Relaxed structures: Pm-3m Sr3SnO(110) on Pnma K2SO4(010)

2 cells of Sr3SnO(110) on 1 of K2SO4(010), with [1-10] along [100]; the film is strained by +1.6% and −3.3% in the plane and +0.7% along its normal. The learned potential PET-MAD placed the film on the substrate, for up to three pairs of terminations. DFT then relaxed up to 6 Å on each side of the interface, with the rest of the substrate held and the rest of the film rigid, and the same atoms of each slab alone.

The interface (28 K, 64 O, 14 S, 8 Sn and 24 Sr atoms), relaxed in r2SCAN+rVV10:
138
Lattice="7.3753 0 0 0 9.9218 0 0 0 48" pbc="T T F"
O 2.382 1.346 6.603
O 6.072 3.616 6.601
K 4.981 1.244 7.604
K 1.297 3.714 7.609
O 0.308 0.713 7.73
O 3.998 4.25 7.726
S 1.793 0.662 7.759
S 5.483 4.301 7.756
O 5.931 5.722 7.809
O 2.242 9.162 7.812
K 3.595 6.927 7.931
K 7.28 7.959 7.935
O 2.264 1.343 9.01
O 5.953 3.622 9.008
O 1.419 6.358 9.354
O 5.102 8.534 9.353
O 5.206 0.654 10.632
K 0.122 1.996 10.595
K 3.811 2.965 10.596
O 1.518 4.308 10.624
S 1.961 5.723 10.586
O 3.436 5.821 10.583
K 6.139 5.846 10.648
K 2.447 9.035 10.648
O 7.12 9.058 10.583
S 5.646 9.16 10.588
O 1.419 6.425 11.779
O 5.104 8.455 11.778
O 2.238 1.477 12.258
O 5.925 3.484 12.258
O 0.246 0.832 13.467
S 1.719 0.795 13.467
K 4.94 0.895 13.467
K 1.252 4.066 13.467
O 3.933 4.128 13.467
S 5.407 4.166 13.467
O 5.897 5.567 13.467
K 3.598 6.963 13.467
K 7.286 7.92 13.467
O 2.209 9.316 13.467
O 2.238 1.477 14.675
O 5.925 3.484 14.675
O 1.45 6.438 15.097
O 5.138 8.445 15.097
O 5.166 0.606 16.305
K 0.09 2.002 16.305
K 3.777 2.959 16.305
O 1.478 4.355 16.305
S 1.969 5.756 16.305
O 3.442 5.793 16.305
K 6.123 5.856 16.305
K 2.436 9.027 16.305
S 5.656 9.127 16.305
O 7.13 9.089 16.305
O 1.45 6.438 17.513
O 5.138 8.445 17.513
O 2.238 1.477 17.935
O 5.925 3.484 17.935
O 0.246 0.832 19.143
S 1.719 0.795 19.143
K 4.94 0.895 19.143
K 1.252 4.066 19.143
O 3.933 4.128 19.143
S 5.407 4.166 19.143
O 5.897 5.567 19.143
K 3.598 6.963 19.143
K 7.286 7.92 19.143
O 2.209 9.316 19.143
O 2.238 1.477 20.351
O 5.925 3.484 20.351
O 1.433 6.435 20.815
O 5.093 8.401 20.875
O 7.184 9.147 21.823
K 6.159 5.888 21.908
O 5.182 0.603 22.018
K 0.121 1.98 21.98
K 3.747 2.951 21.96
S 1.959 5.771 22.036
O 3.438 5.803 22.014
K 2.461 9.055 22.027
S 5.722 9.138 22.006
O 1.461 4.369 22.063
O 1.46 6.481 23.244
O 5.366 8.475 23.288
O 5.837 3.413 23.472
O 2.349 1.462 23.764
O 5.976 5.558 24.538
K 3.721 6.917 24.631
S 5.44 4.187 24.679
O 0.382 0.491 24.763
O 3.948 4.217 24.788
S 1.819 0.742 24.948
K 5.191 1.04 24.915
K 1.173 3.976 24.883
O 2.549 9.36 25.088
K 7.255 7.77 25.304
O 5.982 3.52 25.872
O 2.072 1.551 26.173
Sr 3.82 3.79 27.487
Sr 3.452 9.045 27.594
Sr 1.105 1.509 28.68
O 1.687 3.893 28.928
Sn 5.02 6.479 28.909
Sr 1.375 6.352 28.982
O 1.576 8.932 29.021
Sn 5.062 1.397 29.165
Sr 6.855 3.915 30.646
Sr 6.883 8.893 30.585
Sr 3.133 3.792 30.891
Sr 3.104 8.998 30.955
Sr 5.168 1.432 32.646
Sn 1.315 1.453 32.636
O 5.088 3.927 32.605
Sn 1.33 6.39 32.554
Sr 5.073 6.41 32.562
O 5.063 8.875 32.651
Sr 3.239 3.921 34.426
Sr 6.926 3.921 34.426
Sr 3.239 8.881 34.426
Sr 6.926 8.881 34.426
Sr 1.448 1.442 36.239
O 1.387 3.921 36.224
Sr 1.448 6.402 36.239
O 1.387 8.882 36.224
Sn 5.021 1.443 36.261
Sn 5.021 6.404 36.261
Sr 6.805 3.923 37.935
Sr 6.805 8.884 37.935
Sr 3.161 3.922 38.258
Sr 3.161 8.883 38.258
Sn 1.342 1.443 39.776
Sn 1.342 6.404 39.776
O 5.369 3.924 39.949
O 5.369 8.885 39.949
Sr 4.931 1.444 40.085
Sr 4.931 6.404 40.085
Sr 0.022 3.925 41.353
Sr 0.022 8.886 41.353

The slab of Pnma K2SO4(010) alone (28 K, 56 O and 14 S atoms), relaxed in r2SCAN+rVV10:
98
Lattice="7.3753 0 0 0 9.9218 0 0 0 33.6" pbc="T T F"
O 2.382 1.346 7.099
O 6.072 3.616 7.098
K 4.981 1.244 8.101
K 1.297 3.714 8.106
O 0.308 0.713 8.227
O 3.998 4.25 8.223
S 1.793 0.662 8.255
S 5.483 4.301 8.253
O 5.931 5.722 8.306
O 2.242 9.162 8.309
K 3.595 6.927 8.428
K 7.28 7.959 8.431
O 2.264 1.343 9.506
O 5.953 3.622 9.505
O 5.102 8.534 9.849
O 1.419 6.358 9.851
O 5.206 0.654 11.128
K 0.122 1.996 11.092
K 3.811 2.965 11.093
O 1.518 4.308 11.12
S 1.961 5.723 11.083
O 3.436 5.821 11.08
K 6.139 5.846 11.144
K 2.447 9.035 11.145
O 7.12 9.058 11.079
S 5.646 9.16 11.085
O 1.419 6.425 12.275
O 5.104 8.455 12.275
O 2.238 1.477 12.755
O 5.925 3.484 12.755
O 0.246 0.832 13.963
S 1.719 0.795 13.963
K 4.94 0.895 13.963
K 1.252 4.066 13.963
O 3.933 4.128 13.963
S 5.407 4.166 13.963
O 5.897 5.567 13.963
K 3.598 6.963 13.963
K 7.286 7.92 13.963
O 2.209 9.316 13.963
O 2.238 1.477 15.171
O 5.925 3.484 15.171
O 1.45 6.438 15.593
O 5.138 8.445 15.593
O 5.166 0.606 16.801
K 0.09 2.002 16.801
K 3.777 2.959 16.801
O 1.478 4.355 16.801
S 1.969 5.756 16.801
O 3.442 5.793 16.801
K 6.123 5.856 16.801
K 2.436 9.027 16.801
S 5.656 9.127 16.801
O 7.13 9.089 16.801
O 1.45 6.438 18.009
O 5.138 8.445 18.009
O 2.238 1.477 18.431
O 5.925 3.484 18.431
O 0.246 0.832 19.639
S 1.719 0.795 19.639
K 4.94 0.895 19.639
K 1.252 4.066 19.639
O 3.933 4.128 19.639
S 5.407 4.166 19.639
O 5.897 5.567 19.639
K 3.598 6.963 19.639
K 7.286 7.92 19.639
O 2.209 9.316 19.639
O 2.238 1.477 20.847
O 5.925 3.484 20.847
O 1.423 6.431 21.328
O 5.109 8.454 21.326
O 5.212 0.652 22.477
K 0.122 2.003 22.517
K 3.81 2.957 22.517
O 1.525 4.308 22.474
S 1.967 5.723 22.517
O 3.442 5.82 22.516
K 6.143 5.848 22.459
K 2.454 9.034 22.458
O 7.128 9.06 22.516
S 5.653 9.159 22.516
O 1.43 6.351 23.754
O 5.115 8.528 23.752
O 2.269 1.345 24.082
O 5.958 3.618 24.083
K 3.607 6.933 25.175
K 7.294 7.95 25.171
S 1.8 0.66 25.332
S 5.489 4.301 25.334
O 5.936 5.724 25.276
O 2.248 9.16 25.275
O 0.315 0.71 25.361
O 4.004 4.25 25.364
K 5.001 1.238 25.486
K 1.315 3.725 25.481
O 2.387 1.342 26.489
O 6.078 3.621 26.49

The strained slab of Pm-3m Sr3SnO(110) alone (8 O, 8 Sn and 24 Sr atoms), relaxed in r2SCAN+rVV10:
40
Lattice="7.3753 0 0 0 9.9218 0 0 0 26.88" pbc="T T F"
Sr 3.736 3.915 6.517
Sr 3.733 8.877 6.518
Sr 1.263 1.437 7.84
Sr 1.265 6.394 7.84
O 1.723 3.915 7.933
O 1.72 8.877 7.936
Sn 5.043 1.435 8.108
Sn 5.043 6.396 8.106
Sr 6.887 8.876 9.645
Sr 6.883 3.916 9.651
Sr 3.145 3.915 9.922
Sr 3.146 8.877 9.923
Sn 1.339 1.434 11.594
Sr 5.135 1.434 11.632
O 5.107 3.915 11.643
Sn 1.339 6.396 11.594
Sr 5.133 6.396 11.631
O 5.106 8.876 11.644
Sr 3.263 3.914 13.441
Sr 6.95 3.914 13.441
Sr 3.263 8.875 13.441
Sr 6.95 8.875 13.441
O 1.411 3.914 15.239
O 1.411 8.875 15.239
Sr 1.473 1.435 15.254
Sn 5.045 1.437 15.276
Sr 1.473 6.396 15.254
Sn 5.045 6.397 15.276
Sr 6.829 3.916 16.951
Sr 6.829 8.877 16.951
Sr 3.185 3.916 17.273
Sr 3.185 8.876 17.273
Sn 1.366 1.436 18.791
Sn 1.366 6.397 18.791
O 5.393 3.918 18.964
O 5.393 8.879 18.964
Sr 4.955 1.437 19.1
Sr 4.955 6.398 19.1
Sr 0.047 3.918 20.368
Sr 0.047 8.879 20.368
